Relaxed structures from a DFT study of the etch step (*N)SiF3 + HF(g) + H2O(g) → *NH + H2O(g) + SiF4(g) (HF breaking the last Si-N back bond, with H2O as the proton's relay; once the site has reacted with 2 HF; the site also has a dative bond to *NH2) on amorphous Si3N4 with 4.3 NH2 and 4.3 NH per nm²

They can include metastable forms, forms that only their symmetry keeps from distorting, and reference structures, such as a clean host or a free molecule. Many lattices were held, and may come from another functional. Learned potentials proposed many of the starting structures, and made any amorphous part.

A slab (3 F, 28 H, 45 N and 31 Si atoms), relaxed in r2SCAN+rVV10 with the first 39 atoms held:
107
Lattice="10.7284 0 0 0.5929 10.8538 0 0 0 27.5" pbc="T T F"
H 2.188 4.547 6
H 5.754 2.33 6.18
H 10.494 4.261 6.169
H 3.997 7.335 6.398
H 6.981 8.052 6.417
H 3.483 2.948 6.589
H 6.258 10.457 6.727
H 5.228 4.859 6.786
Si 1.007 4.577 6.898
H 1.956 8.568 7.009
H 10.335 1.802 7.178
N 3.734 6.919 7.282
Si 5.192 1.868 7.478
N 3.711 2.662 7.536
N 8.811 6.255 7.483
H 2.967 10.382 7.474
N 5.474 0.144 7.553
H 8.732 0.884 7.605
H 11.187 8.916 7.608
N 0.959 6.191 7.706
Si 7.428 7.49 7.714
N 8.138 0.096 7.828
Si 4.791 5.75 7.882
Si 2.231 7.385 7.867
N 10.335 8.554 8.019
N 1.193 3.546 8.275
Si 10.277 6.88 8.401
N 3.258 10.443 8.433
Si 10.619 2.415 8.501
N 6.178 6.616 8.522
Si 6.697 0.455 8.707
N 6.376 2.136 8.839
Si 2.889 3.427 8.774
Si 9.291 9.658 8.783
Si 8.696 4.95 8.914
N 7.897 8.588 8.904
N 9.094 3.269 8.985
N 3.942 4.813 9.137
N 2.371 7.853 9.543
Si 2.251 0.794 9.625
N 0.525 1.12 9.559
Si 3.485 9.26 9.63
Si 7.493 3.024 9.845
N 9.813 5.96 9.781
N 7.279 4.735 9.9
N 4.978 8.624 10.002
Si 6.64 8.911 10.041
N 2.997 2.292 10.062
Si 6.438 6.198 10.215
N 7.103 10.525 10.344
N 9.642 10.492 10.322
Si 3.934 5.104 10.817
N 3.408 10.557 10.814
Si 10.526 0.222 10.89
N 2.306 5.424 11.146
Si 1.95 7.111 11.075
N 7.058 7.583 11.09
H 0.392 3.678 11.164
N 5.042 6.274 11.254
Si 10.056 5.715 11.446
N 7.741 2.41 11.461
Si 8.418 10.311 11.519
N 4.619 3.796 11.613
Si 4.702 7.929 11.613
N 0.956 9.651 11.639
Si 3.638 2.461 11.675
N 10.328 4.025 11.699
N 11.111 7.036 11.756
H 2.008 5.097 12.062
N 3.039 7.98 12.137
N 4.732 1.24 12.218
N 10.498 1.331 12.256
Si 9.361 2.708 12.277
Si 4.37 10.678 12.266
Si 10.626 8.535 12.444
N 8.955 8.843 12.393
H 5.047 4.055 12.495
N 8.773 6.022 12.54
Si 7.922 7.484 12.546
Si 6.421 1.732 12.552
N 5.269 9.258 12.583
N 2.343 2.593 12.847
N 7.384 0.362 12.906
Si 2.133 9.292 12.866
Si 1.263 1.282 13.2
H 8.497 5.27 13.161
N 2.929 10.746 13.341
H 5.775 9.103 13.451
H 7.894 10.657 13.745
N 6.184 2.794 13.866
N 9.025 3.192 13.904
N 0.854 8.735 13.899
F 3.358 4.67 14.016
N 6.994 7.581 14.012
H 6.865 3.476 14.158
H 6.278 6.875 14.153
H 9.761 3.736 14.339
H 5.354 2.764 14.439
Si 2.35 3.436 14.352
H 8.57 2.563 14.552
H 0.974 7.983 14.565
N 0.993 1.842 14.848
F 1.113 4.387 14.759
H 7.561 7.627 14.852
H 10.78 2.111 15.108
H 1.382 1.223 15.551
F 3.228 2.869 15.574

A slab (4 F, 31 H, 45 N, 1 O and 31 Si atoms), relaxed in r2SCAN+rVV10 with the first 39 atoms held:
112
Lattice="10.7284 0 0 0.5929 10.8538 0 0 0 27.5" pbc="T T F"
H 2.188 4.547 6
H 5.754 2.33 6.18
H 10.494 4.261 6.169
H 3.997 7.335 6.398
H 6.981 8.052 6.417
H 3.483 2.948 6.589
H 6.258 10.457 6.727
H 5.228 4.859 6.786
Si 1.007 4.577 6.898
H 1.956 8.568 7.009
H 10.335 1.802 7.178
N 3.734 6.919 7.282
Si 5.192 1.868 7.478
N 3.711 2.662 7.536
N 8.811 6.255 7.483
H 2.967 10.382 7.474
N 5.474 0.144 7.553
H 8.732 0.884 7.605
H 11.187 8.916 7.608
N 0.959 6.191 7.706
Si 7.428 7.49 7.714
N 8.138 0.096 7.828
Si 4.791 5.75 7.882
Si 2.231 7.385 7.867
N 10.335 8.554 8.019
N 1.193 3.546 8.275
Si 10.277 6.88 8.401
N 3.258 10.443 8.433
Si 10.619 2.415 8.501
N 6.178 6.616 8.522
Si 6.697 0.455 8.707
N 6.376 2.136 8.839
Si 2.889 3.427 8.774
Si 9.291 9.658 8.783
Si 8.696 4.95 8.914
N 7.897 8.588 8.904
N 9.094 3.269 8.985
N 3.942 4.813 9.137
N 2.371 7.853 9.543
Si 2.251 0.798 9.618
N 0.526 1.125 9.562
Si 3.48 9.257 9.627
Si 7.494 3.026 9.84
N 9.807 5.97 9.782
N 7.278 4.735 9.899
N 3.009 2.292 10.049
N 4.979 8.633 10.001
Si 6.643 8.913 10.043
Si 6.44 6.2 10.216
N 7.113 10.525 10.346
N 9.648 10.493 10.325
Si 3.934 5.1 10.817
N 3.388 10.553 10.808
Si 10.53 0.226 10.896
Si 1.952 7.112 11.087
N 7.058 7.587 11.093
H 0.398 3.679 11.19
N 2.315 5.427 11.176
N 5.038 6.278 11.246
Si 10.052 5.719 11.447
N 7.725 2.411 11.461
Si 8.426 10.312 11.524
Si 4.703 7.933 11.61
Si 3.609 2.47 11.677
N 4.617 3.811 11.68
N 10.297 4.026 11.663
N 0.963 9.662 11.656
N 11.108 7.044 11.755
N 4.738 1.236 12.137
H 1.995 5.066 12.076
N 3.043 7.992 12.141
Si 4.373 10.682 12.227
N 10.487 1.336 12.261
Si 9.358 2.716 12.278
N 8.96 8.85 12.401
Si 6.405 1.711 12.511
N 8.766 6.026 12.541
Si 10.634 8.54 12.458
H 4.693 4.181 12.625
Si 7.922 7.491 12.551
N 5.276 9.27 12.571
N 2.354 2.606 12.827
N 7.377 0.366 12.919
Si 2.142 9.305 12.884
Si 1.276 1.334 13.171
H 8.507 5.289 13.186
H 5.763 9.114 13.45
N 2.951 10.768 13.35
H 7.845 10.626 13.729
N 9.059 3.209 13.913
H 5.993 3.611 13.907
N 0.866 8.74 13.91
N 6.122 2.61 14.012
N 6.998 7.605 14.018
H 6.271 6.914 14.172
H 9.811 3.802 14.255
F 3.702 4.349 14.282
F 1.239 4.408 14.269
Si 2.445 3.31 14.547
H 8.817 2.513 14.604
H 0.988 8.001 14.592
H 3.506 1.101 14.687
H 4.697 2.201 14.665
H 6.893 2.524 14.662
N 1.073 1.886 14.855
H 7.564 7.656 14.857
O 3.751 1.977 15.044
H 0.193 2.33 15.092
H 1.295 1.234 15.608
F 2.412 3.641 16.197
H 2.16 2.437 17.181
F 1.866 1.624 17.578

A slab (4 F, 31 H, 45 N, 1 O and 31 Si atoms), relaxed in r2SCAN+rVV10 with the first 39 atoms held:
112
Lattice="10.7284 0 0 0.5929 10.8538 0 0 0 27.5" pbc="T T F"
H 2.188 4.547 6
H 5.754 2.33 6.18
H 10.494 4.261 6.169
H 3.997 7.335 6.398
H 6.981 8.052 6.417
H 3.483 2.948 6.589
H 6.258 10.457 6.727
H 5.228 4.859 6.786
Si 1.007 4.577 6.898
H 1.956 8.568 7.009
H 10.335 1.802 7.178
N 3.734 6.919 7.282
Si 5.192 1.868 7.478
N 3.711 2.662 7.536
N 8.811 6.255 7.483
H 2.967 10.382 7.474
N 5.474 0.144 7.553
H 8.732 0.884 7.605
H 11.187 8.916 7.608
N 0.959 6.191 7.706
Si 7.428 7.49 7.714
N 8.138 0.096 7.828
Si 4.791 5.75 7.882
Si 2.231 7.385 7.867
N 10.335 8.554 8.019
N 1.193 3.546 8.275
Si 10.277 6.88 8.401
N 3.258 10.443 8.433
Si 10.619 2.415 8.501
N 6.178 6.616 8.522
Si 6.697 0.455 8.707
N 6.376 2.136 8.839
Si 2.889 3.427 8.774
Si 9.291 9.658 8.783
Si 8.696 4.95 8.914
N 7.897 8.588 8.904
N 9.094 3.269 8.985
N 3.942 4.813 9.137
N 2.371 7.853 9.543
Si 2.253 0.795 9.625
N 0.526 1.132 9.573
Si 3.488 9.262 9.629
Si 7.492 3.023 9.842
N 9.818 5.955 9.784
N 7.278 4.734 9.9
N 3.022 2.285 10.036
N 4.979 8.619 10.004
Si 6.642 8.91 10.045
Si 6.44 6.199 10.216
N 7.1 10.526 10.345
N 9.641 10.493 10.324
Si 3.921 5.114 10.818
N 3.41 10.554 10.811
Si 10.522 0.227 10.903
H 0.28 3.672 11.036
Si 1.936 7.138 11.077
N 7.066 7.58 11.09
N 2.296 5.447 11.162
N 5.044 6.27 11.256
N 7.721 2.407 11.458
Si 10.05 5.719 11.454
Si 8.415 10.32 11.522
Si 4.7 7.928 11.615
N 0.964 9.646 11.634
Si 3.604 2.432 11.675
N 4.52 3.813 11.677
N 10.324 4.018 11.705
N 11.101 7.046 11.768
H 2.04 5.196 12.116
N 3.036 7.98 12.149
N 4.716 1.24 12.223
N 10.456 1.313 12.28
Si 9.339 2.694 12.287
Si 4.364 10.672 12.267
N 8.948 8.855 12.401
Si 6.403 1.731 12.546
H 5.033 4.029 12.524
N 8.766 6.023 12.545
Si 10.619 8.55 12.456
H 1.697 3.352 12.593
Si 7.921 7.489 12.554
N 5.277 9.258 12.578
N 2.26 2.522 12.77
N 7.37 0.369 12.912
Si 2.135 9.3 12.878
H 8.52 5.281 13.192
Si 1.24 1.25 13.255
N 2.941 10.745 13.343
H 5.734 9.091 13.47
H 7.855 10.65 13.739
N 6.14 2.813 13.846
N 8.987 3.191 13.904
N 0.841 8.781 13.905
N 7.004 7.593 14.024
H 6.819 3.474 14.186
H 6.333 6.855 14.209
H 5.298 2.742 14.396
H 9.761 3.643 14.38
H 8.487 2.572 14.528
H 0.935 8.115 14.66
H 10.39 1.553 14.949
H 7.566 7.725 14.857
N 0.67 1.409 14.957
F 0.975 3.868 15
H 0.824 0.499 15.407
O 2.799 1.852 16.149
Si 1.416 2.808 16.143
H 2.594 0.258 16.349
F 2.82 10.238 16.47
H 3.458 2.239 16.737
F 2.122 3.954 17.065
F 0.219 2.479 17.154

A slab (4 F, 31 H, 45 N, 1 O and 31 Si atoms), relaxed in r2SCAN+rVV10 with the first 39 atoms held:
112
Lattice="10.7284 0 0 0.5929 10.8538 0 0 0 27.5" pbc="T T F"
H 2.188 4.547 6
H 5.754 2.33 6.18
H 10.494 4.261 6.169
H 3.997 7.335 6.398
H 6.981 8.052 6.417
H 3.483 2.948 6.589
H 6.258 10.457 6.727
H 5.228 4.859 6.786
Si 1.007 4.577 6.898
H 1.956 8.568 7.009
H 10.335 1.802 7.178
N 3.734 6.919 7.282
Si 5.192 1.868 7.478
N 3.711 2.662 7.536
N 8.811 6.255 7.483
H 2.967 10.382 7.474
N 5.474 0.144 7.553
H 8.732 0.884 7.605
H 11.187 8.916 7.608
N 0.959 6.191 7.706
Si 7.428 7.49 7.714
N 8.138 0.096 7.828
Si 4.791 5.75 7.882
Si 2.231 7.385 7.867
N 10.335 8.554 8.019
N 1.193 3.546 8.275
Si 10.277 6.88 8.401
N 3.258 10.443 8.433
Si 10.619 2.415 8.501
N 6.178 6.616 8.522
Si 6.697 0.455 8.707
N 6.376 2.136 8.839
Si 2.889 3.427 8.774
Si 9.291 9.658 8.783
Si 8.696 4.95 8.914
N 7.897 8.588 8.904
N 9.094 3.269 8.985
N 3.942 4.813 9.137
N 2.371 7.853 9.543
Si 2.252 0.795 9.625
N 0.526 1.132 9.573
Si 3.488 9.262 9.628
Si 7.492 3.023 9.842
N 9.818 5.954 9.784
N 7.278 4.734 9.899
N 3.024 2.285 10.036
N 4.979 8.618 10.003
Si 6.643 8.91 10.046
Si 6.44 6.199 10.216
N 7.1 10.526 10.345
N 9.641 10.492 10.324
Si 3.921 5.114 10.817
N 3.411 10.554 10.81
Si 10.522 0.227 10.903
H 0.278 3.672 11.032
Si 1.935 7.138 11.076
N 7.066 7.579 11.09
N 2.296 5.447 11.161
N 5.044 6.27 11.257
N 7.722 2.408 11.459
Si 10.049 5.719 11.454
Si 8.415 10.32 11.523
Si 4.699 7.928 11.615
N 0.964 9.646 11.634
Si 3.603 2.431 11.674
N 4.52 3.813 11.676
N 10.325 4.017 11.704
N 11.1 7.046 11.767
H 2.038 5.194 12.113
N 3.036 7.979 12.148
N 4.716 1.24 12.223
N 10.456 1.313 12.28
Si 9.34 2.695 12.287
Si 4.363 10.672 12.266
N 8.948 8.855 12.401
Si 6.403 1.731 12.546
H 5.031 4.031 12.523
N 8.766 6.023 12.545
Si 10.62 8.55 12.456
H 1.692 3.348 12.586
Si 7.921 7.489 12.554
N 5.277 9.258 12.576
N 2.259 2.522 12.769
N 7.369 0.369 12.912
Si 2.135 9.299 12.879
H 8.526 5.283 13.197
Si 1.24 1.248 13.255
N 2.941 10.744 13.342
H 5.738 9.091 13.467
H 7.859 10.654 13.741
N 6.145 2.809 13.85
N 8.989 3.195 13.904
N 0.842 8.778 13.905
N 7.005 7.596 14.024
H 6.809 3.496 14.167
H 6.336 6.858 14.214
H 5.289 2.764 14.38
H 9.764 3.643 14.382
H 8.475 2.587 14.527
H 0.938 8.11 14.659
H 7.565 7.74 14.855
N 0.674 1.406 14.957
H 10.397 1.577 14.954
F 0.989 3.855 15.019
H 0.807 0.49 15.401
O 2.832 1.799 16.105
Si 1.469 2.782 16.137
H 2.597 0.205 16.304
F 2.808 10.194 16.438
H 3.513 2.168 16.679
F 2.226 3.918 17.03
F 0.306 2.458 17.187

A slab (4 F, 31 H, 45 N, 1 O and 31 Si atoms), relaxed in r2SCAN+rVV10 with the first 39 atoms held:
112
Lattice="10.7284 0 0 0.5929 10.8538 0 0 0 27.5" pbc="T T F"
H 2.188 4.547 6
H 5.754 2.33 6.18
H 10.494 4.261 6.169
H 3.997 7.335 6.398
H 6.981 8.052 6.417
H 3.483 2.948 6.589
H 6.258 10.457 6.727
H 5.228 4.859 6.786
Si 1.007 4.577 6.898
H 1.956 8.568 7.009
H 10.335 1.802 7.178
N 3.734 6.919 7.282
Si 5.192 1.868 7.478
N 3.711 2.662 7.536
N 8.811 6.255 7.483
H 2.967 10.382 7.474
N 5.474 0.144 7.553
H 8.732 0.884 7.605
H 11.187 8.916 7.608
N 0.959 6.191 7.706
Si 7.428 7.49 7.714
N 8.138 0.096 7.828
Si 4.791 5.75 7.882
Si 2.231 7.385 7.867
N 10.335 8.554 8.019
N 1.193 3.546 8.275
Si 10.277 6.88 8.401
N 3.258 10.443 8.433
Si 10.619 2.415 8.501
N 6.178 6.616 8.522
Si 6.697 0.455 8.707
N 6.376 2.136 8.839
Si 2.889 3.427 8.774
Si 9.291 9.658 8.783
Si 8.696 4.95 8.914
N 7.897 8.588 8.904
N 9.094 3.269 8.985
N 3.942 4.813 9.137
N 2.371 7.853 9.543
Si 2.248 0.789 9.623
N 0.526 1.135 9.577
Si 3.488 9.261 9.631
Si 7.494 3.021 9.843
N 9.815 5.957 9.783
N 7.277 4.732 9.898
N 3.025 2.277 10.026
N 4.98 8.621 10.004
Si 6.644 8.91 10.046
Si 6.443 6.198 10.217
N 7.103 10.526 10.346
N 9.644 10.495 10.325
Si 3.926 5.112 10.821
N 3.408 10.555 10.815
Si 10.524 0.228 10.91
H 0.248 3.671 10.982
Si 1.939 7.133 11.077
N 7.064 7.582 11.093
N 2.302 5.443 11.17
N 5.046 6.27 11.256
N 7.725 2.4 11.455
Si 10.049 5.715 11.453
Si 8.419 10.317 11.523
Si 3.634 2.419 11.639
Si 4.704 7.928 11.616
N 0.963 9.648 11.64
N 4.532 3.808 11.668
N 10.317 4.013 11.677
N 11.103 7.043 11.761
H 2.035 5.195 12.122
N 3.039 7.982 12.145
N 4.725 1.234 12.224
N 10.468 1.318 12.289
Si 9.343 2.703 12.296
Si 4.362 10.67 12.273
N 8.953 8.852 12.396
Si 6.418 1.729 12.548
H 1.691 3.328 12.522
H 5.076 3.986 12.51
N 8.763 6.017 12.541
Si 10.622 8.543 12.454
Si 7.926 7.486 12.555
N 5.272 9.257 12.583
N 2.283 2.526 12.747
N 7.374 0.362 12.916
Si 2.133 9.298 12.881
H 8.551 5.293 13.221
Si 1.23 1.26 13.272
N 2.936 10.747 13.358
H 5.766 9.089 13.457
H 7.878 10.65 13.749
N 6.145 2.855 13.815
N 8.993 3.201 13.902
N 0.847 8.758 13.905
N 7.013 7.604 14.026
H 2.907 2.991 14.234
H 6.917 3.397 14.179
H 6.37 6.846 14.23
H 9.774 3.666 14.361
H 8.579 2.542 14.548
H 5.459 2.614 14.52
F 0.901 4.109 14.623
H 0.938 8.055 14.628
H 7.584 7.759 14.85
N 0.795 1.571 14.972
H 10.516 1.523 15.112
O 3.056 3.09 15.236
H 3.434 3.963 15.406
H 1.195 0.833 15.551
Si 1.257 3.28 16.05
F 10.429 3.326 16.541
F 1.844 4.617 16.768
F 1.775 2.227 17.181

A slab (4 F, 31 H, 45 N, 1 O and 31 Si atoms), relaxed in r2SCAN+rVV10 with the first 39 atoms held:
112
Lattice="10.7284 0 0 0.5929 10.8538 0 0 0 27.5" pbc="T T F"
H 2.188 4.547 6
H 5.754 2.33 6.18
H 10.494 4.261 6.169
H 3.997 7.335 6.398
H 6.981 8.052 6.417
H 3.483 2.948 6.589
H 6.258 10.457 6.727
H 5.228 4.859 6.786
Si 1.007 4.577 6.898
H 1.956 8.568 7.009
H 10.335 1.802 7.178
N 3.734 6.919 7.282
Si 5.192 1.868 7.478
N 3.711 2.662 7.536
N 8.811 6.255 7.483
H 2.967 10.382 7.474
N 5.474 0.144 7.553
H 8.732 0.884 7.605
H 11.187 8.916 7.608
N 0.959 6.191 7.706
Si 7.428 7.49 7.714
N 8.138 0.096 7.828
Si 4.791 5.75 7.882
Si 2.231 7.385 7.867
N 10.335 8.554 8.019
N 1.193 3.546 8.275
Si 10.277 6.88 8.401
N 3.258 10.443 8.433
Si 10.619 2.415 8.501
N 6.178 6.616 8.522
Si 6.697 0.455 8.707
N 6.376 2.136 8.839
Si 2.889 3.427 8.774
Si 9.291 9.658 8.783
Si 8.696 4.95 8.914
N 7.897 8.588 8.904
N 9.094 3.269 8.985
N 3.942 4.813 9.137
N 2.371 7.853 9.543
Si 2.249 0.79 9.624
N 0.529 1.138 9.577
Si 3.489 9.26 9.633
Si 7.489 3.026 9.841
N 9.814 5.955 9.783
N 7.277 4.734 9.897
N 3.023 2.285 10.035
N 4.981 8.62 10.006
Si 6.643 8.911 10.051
Si 6.443 6.202 10.218
N 7.106 10.529 10.346
N 9.647 10.505 10.321
Si 3.926 5.113 10.815
N 3.412 10.558 10.81
Si 10.529 0.232 10.915
H 0.252 3.683 10.992
Si 1.943 7.133 11.076
N 7.067 7.582 11.097
N 2.305 5.441 11.171
N 5.045 6.269 11.246
N 7.705 2.419 11.467
Si 10.047 5.726 11.455
Si 8.426 10.318 11.519
Si 4.701 7.925 11.621
N 0.968 9.655 11.647
Si 3.618 2.424 11.653
N 4.546 3.806 11.679
N 10.323 4.022 11.692
N 11.104 7.048 11.75
H 2.05 5.211 12.132
N 3.038 7.984 12.141
N 4.712 1.235 12.225
N 10.46 1.321 12.284
Si 9.348 2.702 12.293
Si 4.35 10.664 12.274
N 8.961 8.859 12.386
Si 6.4 1.717 12.53
H 1.667 3.32 12.514
H 4.976 4.1 12.547
N 8.765 6.028 12.549
Si 10.63 8.546 12.454
Si 7.926 7.5 12.564
N 5.277 9.258 12.579
N 2.272 2.538 12.777
N 7.36 0.36 12.918
Si 2.136 9.296 12.896
H 8.572 5.314 13.244
Si 1.211 1.264 13.321
N 2.94 10.748 13.355
H 5.753 9.09 13.463
H 7.818 10.606 13.716
N 6.156 2.775 13.928
N 8.996 3.211 13.914
N 0.847 8.743 13.908
N 7.041 7.657 14.041
H 3.059 3.202 14.063
H 6.924 3.435 14.056
F 1.984 5.216 14.286
H 6.321 6.974 14.259
H 9.872 3.476 14.363
F 4.77 5.707 14.401
H 8.62 2.467 14.492
H 4.611 3.4 14.463
H 0.996 8.016 14.598
H 6.133 2.204 14.773
O 3.675 3.627 14.764
N 0.673 1.653 14.902
H 7.63 7.779 14.857
Si 3.345 5.442 15.126
H 10.638 1.078 15.24
F 3.056 7.029 15.34
H 1.405 1.646 15.604
F 3.377 5.077 16.671

A slab (4 F, 31 H, 45 N, 1 O and 31 Si atoms), relaxed in r2SCAN+rVV10 with the first 39 atoms held:
112
Lattice="10.7284 0 0 0.5929 10.8538 0 0 0 27.5" pbc="T T F"
H 2.188 4.547 6
H 5.754 2.33 6.18
H 10.494 4.261 6.169
H 3.997 7.335 6.398
H 6.981 8.052 6.417
H 3.483 2.948 6.589
H 6.258 10.457 6.727
H 5.228 4.859 6.786
Si 1.007 4.577 6.898
H 1.956 8.568 7.009
H 10.335 1.802 7.178
N 3.734 6.919 7.282
Si 5.192 1.868 7.478
N 3.711 2.662 7.536
N 8.811 6.255 7.483
H 2.967 10.382 7.474
N 5.474 0.144 7.553
H 8.732 0.884 7.605
H 11.187 8.916 7.608
N 0.959 6.191 7.706
Si 7.428 7.49 7.714
N 8.138 0.096 7.828
Si 4.791 5.75 7.882
Si 2.231 7.385 7.867
N 10.335 8.554 8.019
N 1.193 3.546 8.275
Si 10.277 6.88 8.401
N 3.258 10.443 8.433
Si 10.619 2.415 8.501
N 6.178 6.616 8.522
Si 6.697 0.455 8.707
N 6.376 2.136 8.839
Si 2.889 3.427 8.774
Si 9.291 9.658 8.783
Si 8.696 4.95 8.914
N 7.897 8.588 8.904
N 9.094 3.269 8.985
N 3.942 4.813 9.137
N 2.371 7.853 9.543
Si 2.249 0.796 9.622
N 0.524 1.121 9.559
Si 3.483 9.258 9.629
Si 7.494 3.024 9.845
N 9.814 5.96 9.781
N 7.279 4.735 9.899
N 4.978 8.628 10.003
Si 6.642 8.912 10.042
N 2.999 2.291 10.059
Si 6.44 6.198 10.216
N 7.104 10.526 10.345
N 9.643 10.488 10.323
Si 3.934 5.104 10.816
N 3.4 10.558 10.815
Si 10.526 0.22 10.891
Si 1.949 7.11 11.076
N 7.055 7.586 11.094
H 0.398 3.679 11.176
N 2.307 5.424 11.152
N 5.043 6.272 11.252
Si 10.056 5.716 11.447
N 7.742 2.409 11.459
Si 8.419 10.312 11.522
N 4.619 3.795 11.612
Si 4.708 7.926 11.614
N 0.963 9.652 11.64
Si 3.633 2.463 11.674
N 10.328 4.026 11.702
N 11.11 7.039 11.755
H 2.019 5.105 12.075
N 3.043 7.979 12.135
N 4.732 1.243 12.216
Si 4.383 10.677 12.242
N 10.492 1.327 12.258
Si 9.358 2.71 12.28
Si 10.626 8.537 12.45
N 8.956 8.846 12.394
H 5.031 4.071 12.496
N 8.766 6.022 12.534
Si 6.422 1.735 12.553
Si 7.922 7.487 12.552
N 5.268 9.26 12.582
N 2.34 2.583 12.838
N 7.382 0.365 12.906
Si 2.136 9.284 12.867
Si 1.253 1.287 13.202
H 8.51 5.281 13.176
N 2.942 10.741 13.351
H 5.777 9.109 13.45
H 7.901 10.672 13.754
N 6.191 2.778 13.886
N 9.019 3.194 13.904
N 0.857 8.746 13.898
F 3.365 4.618 14.03
N 6.999 7.597 14.014
H 6.854 3.493 14.139
H 6.304 6.883 14.2
H 9.727 3.775 14.337
H 5.304 2.864 14.357
Si 2.326 3.399 14.369
H 8.558 2.582 14.563
H 0.956 8.042 14.616
N 0.994 1.893 14.837
F 1.129 4.405 14.769
H 7.54 7.75 14.857
H 3.907 10.744 14.909
H 10.781 2.225 15.02
H 1.265 1.279 15.615
F 3.266 2.807 15.55
H 4.144 0.851 15.786
O 4.413 10.794 15.76
H 2.585 0.016 16.654
F 1.7 0.188 17.028

A slab (4 F, 31 H, 45 N, 1 O and 31 Si atoms), relaxed in r2SCAN+rVV10 with the first 39 atoms held:
112
Lattice="10.7284 0 0 0.5929 10.8538 0 0 0 27.5" pbc="T T F"
H 2.188 4.547 6
H 5.754 2.33 6.18
H 10.494 4.261 6.169
H 3.997 7.335 6.398
H 6.981 8.052 6.417
H 3.483 2.948 6.589
H 6.258 10.457 6.727
H 5.228 4.859 6.786
Si 1.007 4.577 6.898
H 1.956 8.568 7.009
H 10.335 1.802 7.178
N 3.734 6.919 7.282
Si 5.192 1.868 7.478
N 3.711 2.662 7.536
N 8.811 6.255 7.483
H 2.967 10.382 7.474
N 5.474 0.144 7.553
H 8.732 0.884 7.605
H 11.187 8.916 7.608
N 0.959 6.191 7.706
Si 7.428 7.49 7.714
N 8.138 0.096 7.828
Si 4.791 5.75 7.882
Si 2.231 7.385 7.867
N 10.335 8.554 8.019
N 1.193 3.546 8.275
Si 10.277 6.88 8.401
N 3.258 10.443 8.433
Si 10.619 2.415 8.501
N 6.178 6.616 8.522
Si 6.697 0.455 8.707
N 6.376 2.136 8.839
Si 2.889 3.427 8.774
Si 9.291 9.658 8.783
Si 8.696 4.95 8.914
N 7.897 8.588 8.904
N 9.094 3.269 8.985
N 3.942 4.813 9.137
N 2.371 7.853 9.543
Si 2.252 0.794 9.624
N 0.526 1.124 9.564
Si 3.485 9.26 9.63
Si 7.493 3.025 9.844
N 9.814 5.958 9.783
N 7.278 4.735 9.899
N 4.979 8.625 10.006
Si 6.642 8.91 10.044
N 3.001 2.295 10.058
Si 6.439 6.199 10.216
N 7.106 10.525 10.345
N 9.645 10.496 10.324
Si 3.933 5.109 10.813
N 3.407 10.557 10.809
Si 10.531 0.219 10.896
N 2.307 5.425 11.15
Si 1.947 7.114 11.078
N 7.063 7.581 11.088
H 0.392 3.671 11.197
N 5.042 6.275 11.256
Si 10.052 5.712 11.45
N 7.732 2.409 11.463
Si 8.422 10.311 11.52
N 4.631 3.8 11.619
Si 4.699 7.932 11.618
N 0.956 9.644 11.638
Si 3.634 2.466 11.67
N 10.316 4.022 11.711
N 11.108 7.034 11.759
H 2.022 5.109 12.074
N 3.037 7.982 12.141
N 4.726 1.242 12.195
N 10.5 1.327 12.27
Si 9.356 2.697 12.286
Si 4.365 10.678 12.262
Si 10.623 8.534 12.45
N 8.951 8.844 12.396
Si 6.408 1.714 12.536
H 4.985 4.135 12.504
N 8.766 6.021 12.541
Si 7.916 7.484 12.551
N 5.276 9.265 12.58
N 2.348 2.598 12.838
N 7.39 0.367 12.912
Si 2.13 9.294 12.874
Si 1.273 1.288 13.207
H 8.505 5.286 13.188
N 2.929 10.749 13.33
H 5.715 9.118 13.485
H 7.811 10.629 13.716
N 9.002 3.142 13.926
N 0.849 8.744 13.901
N 6.157 2.639 13.99
F 3.333 4.679 13.972
N 6.987 7.574 14.013
H 5.249 3.052 14.163
H 6.278 6.864 14.164
H 6.893 3.283 14.26
Si 2.334 3.431 14.359
H 9.742 3.691 14.351
H 8.684 2.415 14.555
H 0.962 8.023 14.602
F 1.103 4.402 14.746
N 1.085 1.871 14.867
H 7.539 7.658 14.858
H 5.545 1.213 15.097
H 0.168 2.12 15.214
O 5.212 0.373 15.502
H 1.558 1.25 15.535
F 3.287 2.937 15.559
H 3.697 0.324 16.019
H 5.73 0.26 16.306
F 2.849 0.21 16.463
